Monoclinic FrNa2LiCu2P2 from first principles

FrNa2LiCu2P2 was built from FrNa2Cu3P2 (R-3m; itself a constructed crystal) by replacing 33.3% of the Cu by Li in an ordered pattern.

Method
The geometry is from HSE06 (VASP, 520 eV cutoff) under symmetry constraints. Single-point runs followed with the hybrid sX-LDA (VASP). Values from r2SCAN (VASP) and the machine-learned potential PET-MAD-S 1.6 follow a separate relaxation.

Computing times, on virtual CPUs of a shared Intel Xeon server
Method | k-points | One run
HSE06 (VASP) | 3×3×3 | 5.4 min on 16 CPUs
r2SCAN (VASP) | 6×6×6 | 5.9 min on 12 CPUs
sX-LDA (VASP) | 3×3×3 | 5.3 min on 12 CPUs
PET-MAD-S 1.6 | n/a | under 1 s on 1 CPU
One run is the wall time to compute the 8-atom cell from scratch, at fixed geometry with those k-points, plus any analysis of its bands, orbitals and charges, which differs between methods. Semilocal runs correct the energies, forces and stresses of HSE06 (VASP) for a coarse k-mesh, and a single run's time leaves them out.

The formation energy's elemental references include orthorhombic P. sX-LDA is the LDA with full exact exchange under Thomas-Fermi (exponential) screening. This is VASP's form of it, with one range for all crystals, so its errors needn't be those of other published forms. sX-LDA typically makes a semiconductor's gap 0.5 eV too narrow. The HSE06 k-mesh is coarse, which can put its gap about 0.05 eV off.

Properties
Band gap (eV): HSE06 gives 1.46, r2SCAN gives 0.91, sX-LDA gives 1.20
Formation energy (eV/atom): HSE06 gives −0.406, r2SCAN gives −0.441, PET-MAD-S 1.6 gives −0.448
Volume per atom (Å³): HSE06 gives 24.83, r2SCAN gives 24.42, PET-MAD-S 1.6 gives 24.88
Bulk modulus (GPa): PET-MAD-S 1.6 gives 26

In HSE06 the gap is nearly direct.

Stability
At 0 K, PET-MAD-S 1.6 finds no imaginary vibration in a supercell of 32 atoms.

Structure
The crystal is monoclinic (C2/m). Its primitive cell in extended XYZ format, in Å:
8
Lattice="-5.3176 0 0 2.6588 -4.5598 -0.114 2.6588 1.7048 8.2366" pbc="T T T"
Na -2.659 -1.55 2.314
Na 2.659 -1.305 5.808
P 0 0.273 5.832
P 0 -3.128 2.291
Li 0 -1.427 4.061
Cu 1.329 0.852 4.118
Cu -1.329 0.852 4.118
Fr 0 0 0